Computed properties of FrLiAg2S2 (C2/m)

This crystal was derived from FrCu3S2 (P-3m1; itself a constructed crystal) by replacing Cu by Li, then replacing 66.7% of the Li by Ag in an ordered pattern.

VASP relaxed the cell in HSE06, with PBE PAW potentials (Li_sv, S, Ag, Fr_sv), a 520 eV cutoff, Gaussian smearing of 0.02 eV, 25% exact exchange screened at 0.2 1/Å, and energies, forces and stresses corrected to twice the k-points along each axis by r2SCAN's change. That geometry also served for the hybrid PBE0 (VASP). A copy was also relaxed with r2SCAN (VASP).

Computing times, on virtual CPUs of a shared Intel Xeon server
Method | k-points | One run
HSE06 (VASP) | 2×2×2 | 4.1 min on 1 CPU
r2SCAN (VASP) | 5×5×4 | 4.8 min on 1 CPU
PBE0 (VASP) | 3×3×2 | 4.1 min on 2 CPUs
HSE06+BSE (VASP) | 5×5×4 | 41 min on 16 CPUs
One run is the wall time to compute the 6-atom cell from scratch, at fixed geometry with those k-points, plus any analysis of its bands, orbitals and charges, which differs between methods. Semilocal runs correct the energies, forces and stresses of HSE06 (VASP) for a coarse k-mesh, and a single run's time leaves them out. The time of a method with +BSE in its name includes its semilocal bands and screening, but not the run whose gap it borrows.

The PBE0 k-mesh misses a band edge, which was reached by a step of 0.25 eV along the r2SCAN bands. The formation energy's elemental references include the S8 molecule. Optical values are for the mean permittivity over polarisations, from direct transitions, broadened by 0.1 eV or more, and lack excitons, local fields and phonons. They have a k-mesh of their own (8×8×8), which can leave them a few per cent off. For PBE0 they come from the transitions of r2SCAN, all moved by the difference between the direct gaps, which can jump by a few tenths of an eV where that gap changes its k-point or its bands. For HSE06 they come from its own bands, often on a coarser mesh. The onset of absorption is not the band gap. In tests on known crystals, it was typically 23% too low in PBEsol and 8% too low in r2SCAN, but 9% too high with the hybrid HSE06. PBE0 is a global hybrid on PBE. PBE0 typically makes a semiconductor's gap 0.5 eV too wide. The HSE06 k-mesh is coarse, which can put its gap about 0.1 eV off.

The crystal is monoclinic (C2/m). Its primitive cell in POSCAR format:
FrLiAg2S2
1.0
5.8529 0.0951 0.0081
-2.8441 5.1163 -0.0081
0.0066 -0.0038 6.7578
S Ag Li Fr
2 2 1 1
Direct
0.3382 0.6618 0.2642
0.6618 0.3382 0.7358
0.5 0 0.5
0 0.5 0.5
0.5 0.5 0.5
0 0 0

Property | Method and value
Band gap (eV) | HSE06 gives 3.22, r2SCAN gives 2.41, PBE0 gives 3.85
Formation energy (eV/atom) | HSE06 gives −0.729, r2SCAN gives −0.752
Volume per atom (Å³) | HSE06 gives 34.03, r2SCAN gives 32.43
Onset of strong absorption (10 per μm), in eV | HSE06 gives 3.74, r2SCAN gives 3.03, PBE0 gives 4.36

In HSE06 the gap is indirect; the valence edge is mainly Ag d and S p; the conduction edge is mainly Ag d and S s. Excitons were added by the Bethe-Salpeter equation (HSE06+BSE, in VASP), on r2SCAN bands moved rigidly to the gap of HSE06. In tests, such excitons' binding energies lay 10 to 90% above those of published calculations. The ions are held still. In a polar crystal their screening weakens the real binding, at times severalfold if it is well under 1 eV. The equation's k-mesh and limited bands can put its refractive index 5% off, or 10% near the absorption edge. HSE06's gap is often 1 to 3 eV too narrow in a wide-gap crystal, and about 1 eV in a thin film, which puts the excitons too low by as much, and an index up to 15% too high. In HSE06+BSE, the lowest direct exciton's binding energy is 0.68 eV, the lowest bright exciton's energy is 2.72 eV, the onset of strong absorption is 2.57 eV and the mean refractive index at 589 nm is 2.33. The binding energy counts from the smallest direct gap, and that exciton is bright.

At 0 K, PBEsol in the program VASP finds no imaginary vibration at the zone centre. Its HSE06 energy of mixing from FrLi3S2 and FrAg3S2 in the P-3m1 structure is −19 meV/atom.